Relaxed structures: C2/m In2Ge2O7(110) on P21/c Mg3P2O8(011)

4 cells of In2Ge2O7(110) on 2 of Mg3P2O8(011), with [001] along [100]; the film is strained by +4.5% and −0.8% in the plane and −1.6% along its normal. The learned potential PET-MAD placed the film on the substrate, for up to three pairs of terminations. DFT then relaxed up to 6 Å on each side of the interface, with the rest of the substrate held and the rest of the film rigid, and the same atoms of each slab alone.

The interface (32 Ge, 32 In, 48 Mg, 240 O and 32 P atoms), relaxed in r2SCAN+rVV10:
384
Lattice="5.07 0 0 -1.0412 22.1554 0 0 0 57.6" pbc="T T F"
O 1.07 3.239 6.924
O 0.55 14.317 6.924
Mg 4.545 2.599 7.854
O 1.568 5.566 7.879
Mg 4.024 13.677 7.854
O 1.047 16.643 7.879
P 1.59 4.057 8.109
P 1.07 15.135 8.109
O 3.035 3.645 8.5
O 2.515 14.723 8.5
O 4.354 0.876 8.662
O 3.833 11.954 8.662
Mg 0.912 6.877 9.03
Mg 0.391 17.954 9.03
O 0.615 3.669 9.273
O 0.095 14.746 9.273
O 4.203 6.221 9.716
O 2.358 8.016 9.75
O -0.215 8.538 9.718
O 3.682 17.299 9.716
O 1.837 19.093 9.75
O -0.736 19.616 9.718
P 4.372 0.793 10.175
P 3.751 7.594 10.241
P 3.851 11.871 10.175
P 3.231 18.672 10.241
Mg 4.024 4.168 10.277
Mg 3.503 15.246 10.277
Mg 1.254 9.693 10.443
Mg 0.734 20.771 10.443
O 0.721 0.405 10.664
O 2.827 10.844 10.724
O 0.2 11.483 10.664
O 2.306 21.922 10.724
O 3.885 2.12 10.847
O 3.365 13.198 10.847
O 2.429 4.826 11.4
O 1.909 15.904 11.4
Mg 2.187 1.356 11.613
Mg 1.667 12.434 11.613
O 3.72 7.566 11.784
O 3.199 18.643 11.784
O -0.015 4.789 12.076
O -0.536 15.867 12.076
O 1.087 9.29 12.385
O 0.566 20.367 12.385
P 1.406 4.385 12.461
P 0.885 15.463 12.461
O 1.443 2.858 12.65
O 0.922 13.936 12.65
Mg 3.578 5.827 12.83
Mg 3.058 16.905 12.83
Mg 4.47 8.615 13.252
Mg 3.949 19.693 13.252
O 2.077 0.481 13.449
O 1.556 11.559 13.449
P 1.579 10.037 13.648
P 1.059 21.115 13.648
O 1.91 5.089 13.75
O 1.39 16.167 13.75
O 2.994 9.629 14.045
O 2.473 20.706 14.045
O 4.352 6.915 14.275
O 3.831 17.992 14.275
Mg 1.313 1.979 14.44
Mg 0.793 13.057 14.44
O 0.553 9.618 14.709
O 0.033 20.695 14.709
O 4.706 1.15 15.227
O 4.185 12.227 15.227
O 0.159 3.511 15.324
O -0.361 14.589 15.324
O 2.789 2.85 15.387
O 2.268 13.928 15.387
P 4.203 2.487 15.826
Mg 1.754 4.662 15.817
P 4.375 6.837 15.808
Mg 4.029 10.2 15.817
P 3.683 13.564 15.826
Mg 1.234 15.739 15.817
P 3.854 17.914 15.808
Mg 3.508 21.278 15.817
O 0.719 6.473 16.247
O 0.199 17.551 16.247
O 3.349 5.812 16.31
O 2.828 16.89 16.31
O 3.872 8.174 16.407
O 3.352 19.251 16.407
O 2.434 10.783 16.925
O 1.914 21.861 16.925
Mg 2.195 7.344 17.194
Mg 1.674 18.422 17.194
O 4.227 2.408 17.359
O 3.706 13.486 17.359
O -0.007 10.772 17.589
O -0.527 21.85 17.589
O 1.598 4.234 17.884
O 1.077 15.312 17.884
P 1.408 10.364 17.986
P 0.887 21.442 17.986
O 1.431 8.842 18.185
O 0.911 19.92 18.185
Mg 4.109 0.708 18.382
Mg 3.588 11.786 18.382
Mg -0.08 3.515 18.773
Mg -0.6 14.593 18.773
O 2.077 6.459 18.97
O 1.556 17.536 18.97
P 2.1 4.937 19.169
P 1.58 16.015 19.169
O 1.911 11.067 19.271
O 1.39 22.144 19.271
O 3.515 4.529 19.567
O 2.994 15.606 19.567
O 4.872 1.815 19.797
O 4.352 12.892 19.797
Mg 1.313 7.957 19.961
Mg 0.793 19.035 19.961
O 1.074 4.517 20.231
O 0.553 15.595 20.231
O 4.706 7.127 20.748
O 4.185 18.205 20.748
O 0.159 9.489 20.845
O -0.361 20.566 20.845
O 2.789 8.828 20.909
O 2.268 19.905 20.909
P 4.895 1.736 21.33
Mg 4.549 5.1 21.338
P 4.203 8.464 21.347
Mg 1.754 10.639 21.338
P 4.375 12.814 21.33
Mg 4.029 16.178 21.338
P 3.683 19.542 21.347
Mg 1.234 21.717 21.338
O 3.869 0.712 21.832
O 1.24 1.373 21.768
O 3.349 11.79 21.832
O 0.719 12.451 21.768
O 4.393 3.073 21.928
O 3.872 14.151 21.928
O 2.955 5.683 22.446
O 2.434 16.761 22.446
Mg 2.715 2.244 22.716
Mg 2.195 13.321 22.716
O 4.227 8.386 22.88
O 3.706 19.464 22.88
O 0.514 5.672 23.11
O -0.007 16.75 23.11
O 1.598 10.211 23.406
O 1.077 21.289 23.406
P 1.929 5.264 23.507
P 1.408 16.341 23.507
O 1.952 3.742 23.707
O 1.431 14.819 23.707
Mg 4.109 6.686 23.903
Mg 3.588 17.764 23.903
Mg -0.141 9.474 24.35
Mg -0.557 20.501 24.341
O 2.553 1.362 24.51
O 2.086 12.466 24.512
P 2.049 10.934 24.694
P 1.598 21.994 24.678
O 2.408 6.032 24.762
O 1.907 17.07 24.785
O 3.041 21.608 25.005
O 3.431 10.492 25.177
O -0.311 7.741 25.443
Mg 1.757 2.89 25.485
O -0.758 18.805 25.463
Mg 1.379 13.97 25.584
O 0.941 10.567 25.68
O 0.601 21.515 25.751
O 0.001 2.222 26.102
O 0.504 4.578 26.237
O 3.138 3.866 26.473
O 0.231 15.503 26.463
O -0.23 13.123 26.59
O 2.87 14.824 26.608
Mg 0.038 0.128 26.681
Mg 2.091 5.66 26.691
P 4.605 3.526 26.825
Mg 1.733 16.782 26.756
Mg 4.54 10.986 26.937
P 4.68 7.678 26.991
P -0.775 18.82 27.023
P 4.297 14.509 27.115
O 3.584 6.713 27.5
O 0.99 7.241 27.519
O 4.197 9.033 27.523
O 0.642 18.436 27.526
O 3.808 20.185 27.544
O 3.518 0.653 27.604
O 3.229 17.828 27.554
O 1.555 10.027 28.14
O 1.124 0.957 28.192
O 4.726 3.459 28.337
Mg 2.45 8.25 28.456
O 3.416 11.713 28.53
P 2.469 0.417 28.648
O 4.364 14.558 28.631
Mg 2.155 19.415 28.614
O 1.249 21.094 29.1
P 2.327 10.815 29.169
Mg 4.824 1.816 29.335
Mg -0.362 12.986 29.689
O 3.014 1.1 29.939
O 1.231 11.628 29.963
O 3.022 9.743 30.072
O 2.218 6.162 30.63
O 4.061 17.099 30.665
O 2.333 19.446 30.725
O 0.601 0.552 30.876
O 0.459 8.451 30.902
O 1.004 13.988 30.879
O 4.579 3.074 31.102
O 3.617 12.243 31.163
In 1.377 21.56 31.29
In 3.6 4.853 31.415
In -0.403 10.296 31.369
In 0.424 15.88 31.457
Ge 1.203 7.13 31.722
Ge 2.03 12.759 31.736
Ge 3.087 18.16 31.655
Ge -0.056 1.641 32.05
O -0.035 6.047 32.476
O 1.838 17.139 32.459
O 1.036 11.517 32.563
O 3.673 0.689 32.664
O 4.112 18.76 32.937
O 2.294 7.61 33.01
O 2.562 13.834 33.03
O 1.155 2.061 33.211
O 0.724 21.116 33.239
O 2.824 4.526 33.336
O 3.86 10.086 33.316
O -0.289 15.693 33.39
Ge -0.298 19.938 34.042
Ge 2.832 8.893 34.092
Ge 3.729 14.498 34.133
Ge 1.809 3.37 34.192
In 4.297 5.871 34.537
In 0.264 11.367 34.533
In 3.231 0.307 34.623
In 1.239 16.928 34.553
O 1.432 9.563 34.925
O 3.432 20.669 34.933
O 0.4 4.091 34.953
O -0.373 13.324 35.009
O 3.757 7.817 35.135
O 2.497 15.257 35.143
O 0.673 18.895 35.076
O 2.709 2.291 35.236
O 4.831 1.1 36.008
O 3.05 4.816 35.985
O 0.768 6.639 36.008
O 4.057 10.355 35.985
O 1.776 12.178 36.008
O -0.006 15.894 35.985
O 2.783 17.717 36.008
O 1.001 21.433 35.985
In 4.272 3.088 36.485
In 0.209 8.627 36.485
In 1.216 14.166 36.485
In 2.223 19.705 36.485
Ge 1.724 5.49 36.93
Ge 2.732 11.029 36.93
Ge 3.739 16.568 36.93
Ge -0.324 22.107 36.93
O 0.676 4.317 37.738
O 1.683 9.856 37.738
O 2.69 15.395 37.738
O 3.698 20.934 37.738
O 1.586 0.894 38.098
O 2.594 6.433 38.098
O 3.601 11.971 38.098
O -0.462 17.51 38.098
O 3.501 3.007 38.459
O 4.508 8.545 38.459
O 0.445 14.084 38.459
O 1.452 19.623 38.459
Ge 2.454 1.834 39.269
Ge 3.461 7.373 39.269
Ge -0.602 12.912 39.269
Ge 0.405 18.451 39.269
In -0.094 4.234 39.714
In 0.914 9.773 39.714
In 1.921 15.312 39.714
In 2.928 20.851 39.714
O 3.411 0.684 40.189
O 1.123 2.503 40.21
O 4.418 6.223 40.189
O 2.131 8.042 40.21
O 0.355 11.762 40.189
O 3.138 13.581 40.21
O 1.362 17.301 40.189
O 4.145 19.12 40.21
O 3.704 3.213 41.149
O -0.359 8.752 41.149
O 0.648 14.291 41.149
O 1.655 19.83 41.149
O 1.422 5.036 41.172
O 2.429 10.575 41.172
O 3.437 16.113 41.172
O -0.626 21.652 41.172
In 4.925 1.485 41.649
In 0.862 7.024 41.649
In 1.87 12.563 41.649
In 2.877 18.101 41.649
Ge 2.378 3.887 42.094
Ge 3.385 9.425 42.094
Ge -0.678 14.964 42.094
Ge 0.33 20.503 42.094
O 1.33 2.714 42.901
O 2.337 8.253 42.901
O 3.344 13.792 42.901
O -0.719 19.331 42.901
O 3.247 4.829 43.262
O 4.254 10.368 43.262
O 0.192 15.907 43.262
O 1.199 21.446 43.262
O 4.154 1.403 43.623
O 0.092 6.942 43.623
O 1.099 12.481 43.623
O 2.106 18.02 43.623
Ge 3.107 0.231 44.433
Ge 4.115 5.77 44.433
Ge 0.052 11.309 44.433
Ge 1.059 16.848 44.433
In 0.56 2.631 44.878
In 1.567 8.169 44.878
In 2.575 13.708 44.878
In 3.582 19.247 44.878
O 1.777 0.9 45.374
O 0.002 4.619 45.353
O 2.784 6.439 45.374
O 1.009 10.158 45.353
O 3.791 11.978 45.374
O 2.016 15.697 45.353
O -0.271 17.517 45.374
O 3.023 21.236 45.353
O 2.115 3.446 46.232
O 3.123 8.985 46.232
O 4.13 14.524 46.232
O 0.067 20.063 46.232
O 4.442 1.67 46.436
O 0.379 7.209 46.436
O 1.386 12.748 46.436
O 2.393 18.287 46.436
In 1.541 5.396 46.82
In 2.548 10.934 46.82
In 3.555 16.473 46.82
In -0.508 22.012 46.82
Ge 3.041 2.358 47.253
Ge 4.048 7.897 47.253
Ge -0.014 13.436 47.253
Ge 0.993 18.974 47.253
O 2.043 1.102 47.967
O 3.05 6.641 47.967
O 4.057 12.18 47.967
O -0.006 17.719 47.967
O 3.598 3.502 48.452
O 4.605 9.041 48.452
O 0.542 14.58 48.452
O 1.55 20.119 48.452
O 0.92 5.106 48.884
O 1.927 10.645 48.884
O 2.934 16.184 48.884
O 3.941 21.723 48.884
Ge 4.752 4.042 49.668
Ge 0.689 9.581 49.668
Ge 1.696 15.12 49.668
Ge 2.703 20.659 49.668
In 1.331 0.851 49.902
In 2.339 6.39 49.902
In 3.346 11.929 49.902
In -0.717 17.468 49.902
O 0.459 2.651 50.399
O 1.466 8.19 50.399
O 2.473 13.729 50.399
O 3.48 19.268 50.399
O 3.804 5.15 50.657
O -0.259 10.689 50.657
O 0.748 16.228 50.657
O 1.755 21.767 50.657

The strained slab of C2/m In2Ge2O7(110) alone (32 Ge, 32 In and 112 O atoms), relaxed in r2SCAN+rVV10:
176
Lattice="5.07 0 0 -1.0412 22.1554 0 0 0 33.6" pbc="T T F"
O 1.041 0.586 6.83
O 2.048 6.125 6.83
O 3.055 11.664 6.83
O 4.062 17.203 6.83
O 4.387 3.078 7.106
O 0.324 8.617 7.106
O 1.332 14.156 7.106
O 2.339 19.695 7.106
In 3.507 4.876 7.58
In 4.514 10.415 7.58
In 0.451 15.954 7.58
In 1.458 21.493 7.579
Ge 0.09 1.681 7.83
Ge 1.097 7.219 7.83
Ge 2.104 12.758 7.83
Ge 3.111 18.297 7.83
O 3.917 0.614 8.605
O -0.145 6.153 8.605
O 0.862 11.692 8.605
O 1.869 17.231 8.605
O 1.237 2.198 9.061
O 2.244 7.737 9.061
O 3.251 13.276 9.061
O -0.811 18.815 9.061
O 2.788 4.617 9.506
O 3.795 10.156 9.506
O -0.268 15.695 9.506
O 0.739 21.234 9.506
Ge 1.79 3.369 10.235
Ge 2.798 8.908 10.235
Ge 3.805 14.447 10.235
Ge -0.258 19.985 10.235
In 3.289 0.335 10.665
In 4.296 5.874 10.665
In 0.233 11.413 10.665
In 1.24 16.951 10.665
O 0.392 4.061 11.048
O 1.399 9.6 11.048
O 2.406 15.139 11.048
O 3.413 20.677 11.048
O 2.722 2.285 11.256
O 3.73 7.824 11.256
O -0.333 13.363 11.256
O 0.674 18.901 11.256
O 4.84 1.109 12.127
O 3.058 4.826 12.104
O 0.777 6.648 12.127
O 4.066 10.365 12.104
O 1.784 12.187 12.127
O 0.003 15.903 12.104
O 2.791 17.726 12.127
O 1.01 21.442 12.104
In 4.28 3.097 12.604
In 0.217 8.636 12.604
In 1.225 14.175 12.604
In 2.232 19.714 12.604
Ge 1.733 5.499 13.049
Ge 2.74 11.038 13.049
Ge 3.747 16.577 13.049
Ge -0.315 22.116 13.049
O 0.685 4.327 13.856
O 1.692 9.866 13.856
O 2.699 15.404 13.856
O 3.706 20.943 13.856
O 1.595 0.903 14.217
O 2.602 6.442 14.217
O 3.609 11.981 14.217
O -0.453 17.52 14.217
O 3.509 3.016 14.578
O 4.517 8.555 14.578
O 0.454 14.093 14.578
O 1.461 19.632 14.578
Ge 2.462 1.843 15.388
Ge 3.47 7.382 15.388
Ge -0.593 12.921 15.388
Ge 0.414 18.46 15.388
In -0.085 4.243 15.833
In 0.922 9.782 15.833
In 1.93 15.321 15.833
In 2.937 20.86 15.833
O 3.42 0.693 16.308
O 1.132 2.513 16.329
O 4.427 6.232 16.308
O 2.139 8.051 16.329
O 0.364 11.771 16.308
O 3.146 13.59 16.329
O 1.371 17.31 16.308
O 4.154 19.129 16.329
O 3.712 3.222 17.268
O 1.431 5.045 17.291
O -0.351 8.761 17.268
O 2.438 10.584 17.291
O 0.657 14.3 17.268
O 3.445 16.123 17.291
O 1.664 19.839 17.268
O -0.618 21.662 17.291
In 4.934 1.494 17.767
In 0.871 7.033 17.767
In 1.878 12.572 17.767
In 2.885 18.11 17.767
Ge 2.387 3.896 18.213
Ge 3.394 9.435 18.213
Ge -0.669 14.973 18.213
Ge 0.338 20.512 18.213
O 1.338 2.723 19.02
O 2.345 8.262 19.02
O 3.353 13.801 19.02
O -0.71 19.34 19.02
O 3.256 4.838 19.381
O 4.263 10.377 19.381
O 0.2 15.916 19.381
O 1.207 21.455 19.381
O 4.163 1.412 19.742
O 0.1 6.951 19.742
O 1.107 12.49 19.742
O 2.115 18.029 19.742
Ge 3.116 0.24 20.552
Ge 4.123 5.779 20.552
Ge 0.06 11.318 20.552
Ge 1.068 16.857 20.552
In 0.569 2.64 20.997
In 1.576 8.179 20.997
In 2.583 13.718 20.997
In 3.59 19.256 20.997
O 1.786 0.909 21.493
O 0.01 4.629 21.472
O 2.793 6.448 21.493
O 1.018 10.168 21.472
O 3.8 11.987 21.493
O 2.025 15.706 21.472
O -0.263 17.526 21.493
O 3.032 21.245 21.472
O 2.124 3.455 22.351
O 3.131 8.994 22.351
O 4.138 14.533 22.351
O 0.076 20.072 22.351
O 4.45 1.679 22.555
O 0.387 7.218 22.555
O 1.395 12.757 22.555
O 2.402 18.296 22.555
In 1.549 5.405 22.939
In 2.556 10.944 22.939
In 3.564 16.483 22.939
In -0.499 22.021 22.939
Ge 3.05 2.367 23.372
Ge 4.057 7.906 23.372
Ge -0.006 13.445 23.372
Ge 1.001 18.984 23.372
O 2.051 1.111 24.085
O 3.058 6.65 24.085
O 4.066 12.189 24.085
O 0.003 17.728 24.085
O 3.607 3.511 24.571
O 4.614 9.05 24.571
O 0.551 14.589 24.571
O 1.558 20.128 24.571
O 0.928 5.115 25.003
O 1.936 10.654 25.003
O 2.943 16.193 25.003
O 3.95 21.732 25.003
Ge 4.76 4.051 25.787
Ge 0.697 9.59 25.787
Ge 1.705 15.129 25.787
Ge 2.712 20.668 25.787
In 1.34 0.86 26.021
In 2.347 6.399 26.021
In 3.354 11.938 26.021
In -0.708 17.477 26.021
O 0.467 2.66 26.518
O 1.475 8.199 26.518
O 2.482 13.738 26.518
O 3.489 19.277 26.518
O 3.812 5.159 26.776
O -0.251 10.698 26.776
O 0.757 16.237 26.776
O 1.764 21.776 26.776
